Relaxed structures from a DFT study of As on Ga's site at the As core of the 30° Shockley partial in GaAs (F-43m)

They can include metastable forms and reference structures, such as a clean host or a free molecule. Learned potentials proposed many of the starting structures, and made any amorphous part.

Carriers that the clean core traps (288 As and 288 Ga atoms, charge -2), relaxed in r2SCAN:
576
Lattice="21.4436 -19.6645 0.9696 20.3312 19.6645 -0.8532 0 0 16.0337" pbc="T T T"
As 12.496 9.406 -0.363
Ga 28.731 10.262 -0.282
As 17.189 6.127 -0.187
As 24.155 6.13 -0.152
Ga 19.509 6.94 -0.153
Ga 26.46 6.954 -0.204
As 19.492 9.396 -0.164
As 26.434 9.407 -0.206
Ga 14.829 10.214 -0.235
Ga 21.809 10.215 -0.156
As 14.856 12.676 -0.206
Ga 17.241 3.67 -0.121
Ga 24.217 3.677 -0.1
As 21.821 12.67 -0.119
Ga 17.189 13.487 -0.13
Ga 24.136 13.496 -0.145
As 24.178 15.949 -0.07
As 17.252 15.942 -0.043
Ga 19.585 16.774 -0.014
As 12.767 -0.429 0.126
Ga 15.061 0.401 0.058
Ga 26.86 -2.857 0.234
Ga 12.921 -2.872 0.279
As 31.642 -3.585 0.393
Ga 10.679 -6.108 0.478
Ga 31.624 -6.068 0.493
As 10.628 -3.657 0.485
As 8.389 -6.966 0.604
Ga 6.166 -2.89 0.726
Ga 33.999 -2.807 0.862
As 6.346 -0.43 0.863
Ga 4.059 0.414 0.951
As 41.205 -0.427 1.11
Ga 38.924 0.412 1.167
As 4.245 2.875 1.205
As 34.159 -0.365 1.282
Ga 6.602 3.68 1.275
As 6.645 6.143 1.368
Ga 34.489 3.749 1.507
As 34.528 6.19 1.535
Ga 8.99 6.926 1.549
Ga 11.329 10.252 1.614
As 11.386 2.787 1.677
As 32.188 2.998 1.674
As 13.678 6.113 1.72
Ga 29.909 7.011 1.671
As 29.892 9.449 1.694
Ga 13.707 3.644 1.795
Ga 27.678 3.686 1.848
As 27.623 6.142 1.79
Ga 16.004 6.935 1.802
As 15.998 9.396 1.782
As 22.965 9.394 1.844
Ga 18.324 10.211 1.837
Ga 25.275 10.216 1.809
As 25.273 12.665 1.847
As 18.428 2.855 1.903
As 25.382 2.859 1.908
Ga 20.738 3.67 1.915
As 20.679 6.124 1.859
Ga 22.991 6.941 1.852
As 18.344 12.669 1.875
Ga 20.667 13.491 1.894
As 23.22 -0.42 2.042
As 30.041 -0.407 1.952
Ga 18.558 0.402 2.039
Ga 25.518 0.405 2.005
As 20.722 15.947 1.978
Ga 23.046 16.783 1.959
As 16.265 -0.418 2.067
Ga 11.533 0.344 2.117
As 18.73 -16.789 2.211
Ga 21.046 -15.961 2.179
As 21.044 -3.686 2.185
Ga 16.385 -2.869 2.2
Ga 23.354 -2.871 2.188
As 21.11 -13.505 2.253
Ga 16.501 -12.667 2.311
Ga 23.433 -12.687 2.265
As 16.505 -10.218 2.332
As 23.453 -10.229 2.29
Ga 18.814 -9.405 2.289
Ga 25.779 -9.419 2.333
As 18.791 -6.954 2.269
As 25.77 -6.96 2.305
Ga 14.148 -6.139 2.338
Ga 21.102 -6.139 2.254
As 14.092 -3.693 2.281
As 28.052 -3.679 2.282
Ga 30.372 -2.82 2.318
Ga 11.87 -9.402 2.442
Ga 28.094 -6.137 2.376
Ga 32.166 0.658 2.375
As 30.452 -10.258 2.48
As 11.845 -6.957 2.454
As 32.793 -6.934 2.534
Ga 7.247 -6.17 2.638
Ga 9.537 -2.851 2.578
As 7.261 -3.736 2.711
Ga 35.135 -6.15 2.757
As 35.189 -3.692 2.844
Ga 37.547 -2.891 2.939
As 2.873 -0.415 2.947
Ga 7.486 0.394 2.909
Ga 0.58 0.414 3.016
As 37.782 -0.438 3.152
Ga 35.502 0.365 3.248
As 9.63 -0.55 3.288
As 7.753 2.843 3.292
As 35.616 2.854 3.46
Ga 10.135 3.575 3.601
As 10.156 6.069 3.591
Ga 33.377 7.005 3.552
As 12.493 9.402 3.647
Ga 31.083 3.854 3.688
As 31.05 6.269 3.678
Ga 12.483 6.922 3.695
Ga 28.737 10.23 3.725
As 14.929 2.834 3.835
As 28.841 2.865 3.84
As 17.189 6.123 3.821
Ga 26.463 6.952 3.801
As 19.489 9.393 3.844
As 26.433 9.4 3.801
Ga 14.824 10.217 3.774
As 14.847 12.681 3.805
As 21.915 2.853 3.928
Ga 17.24 3.667 3.886
Ga 24.215 3.672 3.906
As 24.158 6.125 3.853
Ga 19.508 6.938 3.856
Ga 21.807 10.212 3.852
As 21.816 12.667 3.889
Ga 17.181 13.488 3.882
Ga 24.13 13.492 3.865
As 24.169 15.946 3.945
As 19.757 -0.418 4.045
Ga 22.051 0.4 4.032
Ga 28.912 0.384 3.976
As 17.237 15.945 3.975
Ga 19.57 16.777 3.996
As 12.842 -0.439 4.142
As 26.629 -0.421 4.052
Ga 15.12 0.381 4.082
As 22.191 -16.786 4.174
Ga 17.579 -15.965 4.232
Ga 24.527 -15.964 4.185
As 17.571 -3.689 4.201
As 24.533 -3.693 4.215
Ga 19.87 -2.869 4.175
Ga 26.849 -2.866 4.25
As 17.642 -13.506 4.298
As 24.591 -13.504 4.268
Ga 19.954 -12.686 4.265
Ga 26.926 -12.693 4.334
As 19.969 -10.229 4.29
Ga 15.347 -9.405 4.344
Ga 22.286 -9.413 4.29
As 15.324 -6.96 4.326
As 22.269 -6.958 4.268
Ga 17.626 -6.139 4.271
Ga 24.589 -6.147 4.293
Ga 12.944 -2.886 4.304
As 13.043 -10.224 4.42
As 26.953 -10.228 4.353
As 29.298 -6.935 4.407
As 31.657 -3.583 4.398
Ga 29.287 -9.411 4.458
Ga 10.715 -6.199 4.512
Ga 31.628 -6.067 4.499
As 10.68 -3.774 4.53
As 8.4 -6.997 4.615
Ga 6.15 -2.877 4.743
Ga 34.037 -2.845 4.854
As 6.27 -0.413 4.895
Ga 32.249 0.654 4.858
Ga 4.001 0.418 4.991
As 41.169 -0.421 5.12
Ga 38.877 0.412 5.198
As 4.229 2.877 5.222
As 34.369 -0.431 5.276
Ga 6.587 3.68 5.287
As 6.639 6.142 5.383
Ga 34.509 3.754 5.48
As 34.535 6.193 5.534
As 32.225 2.978 5.637
Ga 8.986 6.922 5.558
Ga 11.326 10.251 5.622
As 11.373 2.76 5.685
As 13.672 6.097 5.726
Ga 29.903 7.008 5.713
As 29.893 9.44 5.719
Ga 13.706 3.624 5.798
Ga 27.669 3.686 5.827
As 27.617 6.14 5.799
Ga 16 6.926 5.808
As 15.994 9.388 5.788
Ga 18.321 10.204 5.845
Ga 25.272 10.205 5.817
As 30.238 -0.349 5.947
As 18.439 2.854 5.907
As 25.374 2.856 5.916
Ga 20.746 3.671 5.922
As 20.682 6.123 5.866
Ga 22.993 6.938 5.857
As 22.962 9.389 5.852
As 18.34 12.661 5.881
As 25.264 12.651 5.855
Ga 20.66 13.485 5.902
Ga 18.615 0.404 6.044
Ga 25.482 0.403 6.04
As 20.709 15.94 5.983
Ga 23.026 16.778 5.966
As 16.341 -0.428 6.067
As 23.196 -0.423 6.063
Ga 11.61 0.326 6.15
As 18.717 -16.788 6.223
Ga 21.037 -15.961 6.19
As 21.042 -3.688 6.194
Ga 16.419 -2.88 6.207
Ga 23.35 -2.874 6.198
As 21.105 -13.503 6.263
Ga 16.506 -12.666 6.315
Ga 23.429 -12.684 6.273
As 16.506 -10.219 6.339
As 23.453 -10.225 6.299
Ga 18.814 -9.405 6.298
Ga 25.78 -9.412 6.346
As 18.791 -6.955 6.278
As 25.776 -6.951 6.315
Ga 14.173 -6.167 6.346
Ga 21.1 -6.14 6.264
As 14.134 -3.721 6.281
As 28.074 -3.659 6.287
Ga 30.399 -2.783 6.317
Ga 28.104 -6.122 6.383
As 30.449 -10.262 6.49
Ga 11.891 -9.469 6.453
As 11.892 -7.045 6.46
As 32.788 -6.934 6.544
Ga 7.238 -6.199 6.637
Ga 9.551 -3.025 6.598
As 7.235 -3.764 6.719
Ga 35.128 -6.149 6.775
As 35.172 -3.689 6.878
Ga 37.523 -2.878 6.957
As 2.817 -0.421 6.96
Ga 0.547 0.419 7.018
Ga 7.339 0.4 6.965
As 9.525 -0.634 7.223
As 37.699 -0.417 7.195
Ga 35.406 0.447 7.331
As 7.755 2.831 7.301
As 35.595 2.906 7.481
Ga 10.152 3.57 7.619
As 10.154 6.062 7.598
Ga 33.381 6.973 7.568
Ga 31.083 3.729 7.676
As 31.071 6.178 7.679
Ga 12.484 6.919 7.7
As 12.492 9.398 7.652
Ga 28.728 10.234 7.734
As 14.944 2.839 7.838
As 28.81 2.885 7.839
As 17.193 6.126 7.828
Ga 26.459 6.942 7.812
As 26.431 9.392 7.81
Ga 14.825 10.209 7.781
As 14.851 12.671 7.81
Ga 28.995 0.441 7.912
As 21.917 2.852 7.94
Ga 17.254 3.671 7.89
Ga 24.218 3.674 7.916
As 24.153 6.125 7.864
Ga 19.512 6.939 7.863
As 19.488 9.393 7.853
Ga 21.805 10.21 7.861
As 21.809 12.663 7.898
Ga 17.182 13.484 7.886
Ga 24.122 13.484 7.873
As 26.695 -0.409 8.032
As 17.24 15.939 7.973
As 24.147 15.936 7.95
Ga 19.569 16.774 8.003
As 12.95 -0.465 8.099
As 19.758 -0.419 8.073
Ga 15.198 0.394 8.052
Ga 22.045 0.4 8.057
As 22.183 -16.784 8.184
Ga 17.577 -15.957 8.248
Ga 24.517 -15.956 8.198
As 17.58 -3.695 8.22
As 24.539 -3.685 8.224
Ga 19.876 -2.871 8.189
As 17.637 -13.499 8.31
As 24.585 -13.499 8.279
Ga 19.951 -12.682 8.276
As 19.968 -10.225 8.301
Ga 22.286 -9.41 8.299
As 15.33 -6.972 8.346
As 22.271 -6.954 8.277
Ga 17.631 -6.146 8.286
Ga 24.591 -6.141 8.302
Ga 12.988 -2.92 8.29
Ga 26.857 -2.858 8.251
Ga 26.924 -12.699 8.351
As 13.047 -10.254 8.447
As 26.951 -10.232 8.365
Ga 15.347 -9.42 8.358
As 29.294 -6.936 8.417
As 31.642 -3.584 8.41
Ga 29.285 -9.413 8.467
Ga 10.74 -6.303 8.486
Ga 31.622 -6.067 8.51
As 10.758 -3.901 8.492
As 8.397 -7 8.619
Ga 6.12 -2.892 8.749
Ga 33.999 -2.806 8.878
As 6.158 -0.427 8.927
Ga 3.915 0.429 9
As 41.176 -0.426 9.124
Ga 38.903 0.413 9.182
As 4.222 2.877 9.231
As 34.163 -0.363 9.298
Ga 6.598 3.654 9.31
As 6.641 6.124 9.396
Ga 34.489 3.749 9.53
As 34.527 6.189 9.565
Ga 8.986 6.915 9.569
Ga 11.326 10.249 9.63
As 11.427 2.789 9.691
As 32.188 2.998 9.694
As 13.687 6.12 9.731
Ga 29.909 7 9.69
As 29.896 9.435 9.713
As 9.579 -0.639 9.798
Ga 13.739 3.657 9.804
As 27.622 6.136 9.808
Ga 16.012 6.939 9.817
As 15.999 9.398 9.798
Ga 25.275 10.211 9.823
As 18.437 2.856 9.918
As 25.38 2.857 9.926
Ga 20.744 3.672 9.931
Ga 27.677 3.681 9.867
As 20.682 6.125 9.875
Ga 22.993 6.941 9.868
As 22.965 9.392 9.86
Ga 18.324 10.211 9.854
As 18.338 12.667 9.892
As 25.272 12.659 9.858
Ga 20.659 13.487 9.912
As 30.042 -0.406 9.97
Ga 25.517 0.404 10.028
As 20.702 15.941 9.995
Ga 23.018 16.776 9.977
As 16.32 -0.423 10.089
As 23.219 -0.419 10.07
Ga 11.777 0.363 10.061
Ga 18.599 0.405 10.064
As 18.72 -16.788 10.229
Ga 21.035 -15.957 10.2
As 21.045 -3.686 10.209
Ga 16.42 -2.875 10.218
Ga 23.355 -2.871 10.209
As 21.104 -13.501 10.272
Ga 16.5 -12.669 10.333
Ga 23.426 -12.683 10.285
As 23.449 -10.226 10.308
Ga 18.813 -9.406 10.311
As 18.792 -6.954 10.295
As 25.768 -6.958 10.324
Ga 21.102 -6.139 10.276
As 14.137 -3.717 10.299
As 28.05 -3.678 10.299
Ga 30.371 -2.82 10.336
As 16.504 -10.22 10.358
Ga 25.777 -9.417 10.355
Ga 14.17 -6.165 10.356
Ga 28.093 -6.135 10.394
Ga 9.584 -3.02 10.445
Ga 32.169 0.657 10.394
As 30.449 -10.266 10.497
Ga 11.891 -9.465 10.472
As 11.888 -7.039 10.487
As 32.791 -6.936 10.55
Ga 7.246 -6.182 10.643
As 7.259 -3.743 10.708
Ga 35.133 -6.152 10.773
As 35.187 -3.693 10.862
Ga 7.506 0.351 10.88
Ga 37.543 -2.892 10.959
As 2.782 -0.424 10.982
Ga 0.516 0.42 11.045
As 37.781 -0.438 11.176
Ga 35.502 0.364 11.271
As 7.811 2.795 11.303
As 35.614 2.853 11.483
Ga 10.186 3.568 11.633
As 10.166 6.062 11.603
Ga 33.378 7.007 11.589
Ga 31.083 3.855 11.709
As 31.05 6.269 11.701
Ga 12.49 6.926 11.709
As 12.495 9.404 11.661
Ga 28.738 10.235 11.737
As 17.194 6.128 11.837
Ga 26.464 6.954 11.818
As 26.434 9.403 11.817
Ga 14.826 10.219 11.791
As 14.847 12.683 11.822
As 14.939 2.85 11.851
As 21.913 2.854 11.948
As 28.841 2.866 11.859
Ga 17.251 3.673 11.901
Ga 24.215 3.673 11.924
As 24.158 6.127 11.871
Ga 19.512 6.94 11.872
As 19.492 9.395 11.86
Ga 21.809 10.213 11.869
As 21.817 12.667 11.904
Ga 17.181 13.489 11.901
Ga 24.131 13.492 11.877
As 24.17 15.944 11.947
Ga 28.913 0.385 11.995
As 17.236 15.944 11.995
Ga 19.568 16.776 12.019
As 12.854 -0.436 12.128
As 19.75 -0.415 12.088
As 26.63 -0.42 12.073
Ga 15.125 0.399 12.058
Ga 22.046 0.402 12.062
As 22.179 -16.784 12.193
Ga 24.517 -15.957 12.21
As 17.571 -3.685 12.237
As 24.532 -3.691 12.236
Ga 19.871 -2.867 12.202
Ga 17.575 -15.965 12.254
As 17.64 -13.506 12.32
As 24.585 -13.5 12.288
Ga 19.952 -12.685 12.286
As 19.968 -10.229 12.311
Ga 22.285 -9.412 12.31
As 22.269 -6.957 12.289
Ga 17.626 -6.136 12.298
Ga 24.588 -6.145 12.312
Ga 12.955 -2.89 12.283
Ga 26.849 -2.865 12.269
Ga 26.926 -12.703 12.359
As 26.953 -10.234 12.371
Ga 15.346 -9.402 12.372
As 15.323 -6.956 12.363
As 29.298 -6.937 12.423
As 31.657 -3.585 12.415
As 13.043 -10.221 12.474
Ga 29.287 -9.414 12.474
Ga 10.717 -6.194 12.475
Ga 31.628 -6.069 12.516
As 10.693 -3.765 12.475
As 8.403 -6.991 12.622
Ga 6.147 -2.871 12.749
Ga 34.036 -2.847 12.873
As 6.264 -0.413 12.885
Ga 32.251 0.653 12.878
Ga 3.995 0.413 12.96
As 41.159 -0.424 13.163
Ga 38.871 0.411 13.23
As 4.24 2.869 13.228
As 34.37 -0.433 13.298
Ga 6.616 3.635 13.304
As 6.651 6.113 13.392
Ga 34.509 3.754 13.504
As 34.536 6.194 13.564
Ga 8.991 6.917 13.571
Ga 11.328 10.25 13.639
As 9.443 -0.568 13.728
As 11.417 2.791 13.711
As 32.226 2.978 13.656
As 13.686 6.123 13.742
Ga 29.904 7.022 13.731
As 29.89 9.458 13.738
Ga 13.723 3.658 13.817
Ga 27.67 3.692 13.845
As 27.619 6.148 13.818
Ga 16.011 6.94 13.825
As 16.002 9.399 13.805
Ga 25.276 10.215 13.833
As 18.43 2.857 13.929
As 25.375 2.86 13.935
Ga 20.741 3.67 13.942
As 20.681 6.124 13.884
Ga 22.993 6.941 13.875
As 22.966 9.394 13.869
Ga 18.328 10.211 13.862
As 18.348 12.667 13.898
As 25.272 12.663 13.865
Ga 20.669 13.49 13.919
As 30.24 -0.35 13.965
As 20.725 15.944 13.999
Ga 23.048 16.78 13.979
As 16.261 -0.413 14.103
As 23.195 -0.422 14.087
Ga 11.612 0.343 14.104
Ga 18.56 0.405 14.072
Ga 25.482 0.406 14.061
As 18.716 -16.789 14.242
Ga 21.035 -15.961 14.211
As 21.04 -3.687 14.218
Ga 16.39 -2.864 14.229
Ga 23.349 -2.872 14.219
As 21.105 -13.503 14.282
Ga 16.506 -12.663 14.338
Ga 23.429 -12.684 14.294
As 23.454 -10.225 14.317
Ga 18.814 -9.403 14.319
As 18.79 -6.952 14.302
As 25.778 -6.95 14.33
Ga 21.099 -6.139 14.285
As 14.097 -3.687 14.308
As 28.075 -3.66 14.304
Ga 30.4 -2.784 14.335
As 16.506 -10.215 14.365
Ga 25.781 -9.411 14.361
Ga 14.149 -6.136 14.367
Ga 28.106 -6.123 14.399
As 30.451 -10.265 14.503
Ga 11.871 -9.399 14.486
As 11.847 -6.954 14.498
Ga 9.535 -2.852 14.477
As 32.789 -6.935 14.561
Ga 7.245 -6.173 14.645
As 7.262 -3.741 14.711
Ga 35.129 -6.149 14.793
As 35.174 -3.69 14.897
Ga 7.572 0.371 14.918
Ga 37.526 -2.88 14.978
As 2.87 -0.42 14.975
Ga 0.588 0.415 15.042
As 37.7 -0.42 15.224
As 7.791 2.823 15.328
Ga 35.408 0.444 15.354
As 35.599 2.902 15.499
Ga 10.163 3.591 15.632
As 10.163 6.079 15.613
Ga 33.373 6.998 15.585
Ga 31.083 3.735 15.693
As 31.07 6.187 15.696
Ga 12.49 6.929 15.719
Ga 28.997 0.444 15.928
As 14.925 2.851 15.862
As 28.812 2.889 15.856
As 26.699 -0.408 16.047
As 21.913 2.854 15.958
As 19.733 -0.417 16.088
Ga 22.028 0.401 16.072
As 22.196 -16.786 16.196
Ga 24.532 -15.964 16.208
As 17.559 -3.686 16.238
As 24.542 -3.685 16.24
Ga 19.86 -2.869 16.207
Ga 17.579 -15.959 16.266
As 17.641 -13.502 16.328
As 24.593 -13.505 16.293
Ga 19.954 -12.684 16.294
As 19.972 -10.227 16.318
Ga 22.288 -9.411 16.317
As 22.274 -6.955 16.294
Ga 17.618 -6.137 16.302
Ga 24.594 -6.141 16.317
Ga 26.931 -12.702 16.353
As 26.955 -10.234 16.374
Ga 15.34 -9.403 16.375
As 15.313 -6.954 16.362
As 29.296 -6.938 16.432
As 13.033 -10.22 16.464
Ga 29.287 -9.414 16.481
